Relaxed structures: P63/mmc La(0001) on I41/a CaMoO4(112)

4 cells of La(0001) on 1 of CaMoO4(112), with [1-100] along [11-1]; the film is strained by +3.9% and −1.8% in the plane and −1.2% along its normal. The learned potential PET-MAD placed the film on the substrate, for up to three pairs of terminations. DFT then relaxed up to 6 Å on each side of the interface, with the rest of the substrate held and the rest of the film rigid, and the same atoms of each slab alone.

The interface (12 Ca, 16 La, 12 Mo and 48 O atoms), relaxed in r2SCAN+rVV10:
88
Lattice="6.7466 0 0 0 7.3669 0 0 0 43.2" pbc="T T F"
O 0.285 5.673 7.516
O 3.98 5.946 8.394
O 1.812 0.419 8.605
O 4.414 1.514 8.801
Mo 3.428 0.049 9.18
Mo 0.093 5.457 9.181
Ca 3.581 3.761 9.333
Ca 6.725 1.691 9.373
O 5.882 3.93 9.36
O 1.693 5.052 9.884
O 6.147 6.93 9.982
O 2.087 2.25 10.56
O 3.428 7.096 10.952
O 6.048 2.196 11.532
O 3.881 4.05 11.626
O 6.459 5.115 12.059
Mo 2.087 1.847 12.296
Mo 5.467 3.674 12.332
Ca 2.083 5.545 12.276
Ca 5.431 7.329 12.294
O 1.089 0.394 12.524
O 3.683 1.529 13.007
O 1.447 3.289 13.114
O 4.102 5.852 13.657
O 5.434 3.356 14.07
O 1.346 5.91 14.604
O 5.854 0.327 14.714
O 1.703 1.457 15.152
Mo 0.714 0 15.407
Ca 4.087 1.842 15.407
Ca 0.714 3.683 15.407
Mo 4.087 5.525 15.407
O 3.097 4.068 15.661
O 5.693 5.198 16.099
O 3.455 6.983 16.209
O 6.113 2.169 16.743
O 0.698 7.04 17.156
O 3.357 2.226 17.69
O 1.118 4.011 17.8
O 3.714 5.141 18.238
Ca 2.724 0 18.493
Mo 6.098 1.842 18.493
Mo 2.724 3.683 18.493
Ca 6.098 5.525 18.493
O 5.108 0.384 18.747
O 0.958 1.515 19.185
O 5.465 3.299 19.296
O 1.377 5.852 19.829
O 2.709 3.356 20.242
O 3.197 0.43 20.771
O 5.531 5.923 20.902
O 5.859 1.47 21.34
Mo 4.773 0.077 21.499
Ca 4.869 3.652 21.585
Mo 1.457 5.496 21.558
Ca 1.556 1.883 21.807
O 3.151 5.249 22.086
O 0.546 4.099 22.298
O 0.999 6.99 22.398
O 3.587 2.373 23.002
O 4.548 7.336 23.331
O 0.748 2.018 24.032
Ca 3.472 5.493 24.285
Ca 6.573 7.101 24.296
O 5.608 4.734 24.56
Mo 3.791 1.553 24.652
Mo 0.617 3.795 24.699
O 1.365 5.668 25.031
O 2.786 3.322 25.394
O 5.577 1.151 25.874
O 3.226 0.009 25.972
La 1.308 1.652 26.454
La 4.934 3.5 26.54
O 0.475 3.817 27.041
La 1.896 5.596 27.214
La 4.791 0.085 27.739
La 0.172 3.696 29.63
La 3.578 5.487 30.167
La 0.363 0.149 30.299
La 3.495 2.13 30.29
La 5.053 0.145 33.175
La 1.679 1.986 33.175
La 5.053 3.828 33.175
La 1.679 5.67 33.175
La 0.514 0.135 35.926
La 3.887 1.977 35.926
La 0.514 3.819 35.926
La 3.887 5.661 35.926

The slab of I41/a CaMoO4(112) alone (12 Ca, 12 Mo and 48 O atoms), relaxed in r2SCAN+rVV10:
72
Lattice="6.7466 0 0 0 7.3669 0 0 0 32" pbc="T T F"
O 0.285 5.673 6.566
O 3.98 5.946 7.444
O 1.812 0.419 7.655
O 4.414 1.514 7.851
Mo 3.428 0.049 8.23
Mo 0.093 5.457 8.231
Ca 6.725 1.691 8.423
Ca 3.581 3.761 8.383
O 5.882 3.93 8.41
O 1.693 5.052 8.934
O 6.147 6.93 9.032
O 2.087 2.25 9.61
O 3.428 7.096 10.002
O 6.048 2.196 10.582
O 3.881 4.05 10.676
O 6.459 5.115 11.109
Mo 2.087 1.847 11.346
Ca 2.083 5.545 11.326
Ca 5.431 7.329 11.344
Mo 5.467 3.674 11.382
O 1.089 0.394 11.574
O 3.683 1.529 12.057
O 1.447 3.289 12.164
O 4.102 5.852 12.707
O 5.434 3.356 13.12
O 1.346 5.91 13.654
O 5.854 0.327 13.764
O 1.703 1.457 14.203
Mo 0.714 0 14.457
Ca 4.087 1.842 14.457
Ca 0.714 3.683 14.457
Mo 4.087 5.525 14.457
O 3.097 4.068 14.711
O 5.693 5.198 15.149
O 3.455 6.983 15.26
O 6.113 2.169 15.793
O 0.698 7.04 16.206
O 3.357 2.226 16.74
O 1.118 4.011 16.851
O 3.714 5.141 17.289
Ca 2.724 0 17.543
Mo 6.098 1.842 17.543
Mo 2.724 3.683 17.543
Ca 6.098 5.525 17.543
O 5.108 0.384 17.797
O 0.958 1.515 18.235
O 5.465 3.299 18.346
O 1.377 5.852 18.88
O 2.709 3.356 19.292
O 5.373 5.923 19.835
O 3.127 0.308 19.938
O 5.723 1.45 20.416
Mo 1.343 5.539 20.619
Ca 1.383 1.878 20.654
Ca 4.731 3.669 20.668
Mo 4.725 7.364 20.651
O 0.356 4.094 20.898
O 2.934 5.168 21.319
O 0.76 7.019 21.417
O 3.397 2.115 21.979
O 4.724 6.965 22.386
O 0.667 2.267 22.954
O 5.125 4.158 23.051
Ca 0.097 0.144 23.585
O 0.942 5.27 23.566
Ca 3.238 5.444 23.617
Mo 3.4 1.792 23.751
Mo 6.726 3.745 23.752
O 2.414 0.327 24.133
O 5.017 1.436 24.329
O 2.835 3.252 24.543
O 6.533 3.546 25.421

The strained slab of P63/mmc La(0001) alone (16 La atoms), relaxed in r2SCAN+rVV10:
16
Lattice="6.7466 0 0 0 7.3669 0 0 0 21.6" pbc="T T F"
La 1.449 1.936 6.214
La 1.441 5.64 6.221
La 4.639 0.112 6.287
La 4.648 3.781 6.288
La 0.244 0.106 9.004
La 0.242 3.788 8.992
La 3.621 1.949 9.123
La 3.623 5.63 9.121
La 4.896 0.098 12.297
La 1.523 1.94 12.297
La 4.896 3.782 12.297
La 1.523 5.624 12.297
La 0.357 0.089 15.047
La 3.73 1.931 15.047
La 0.357 3.773 15.047
La 3.73 5.614 15.047
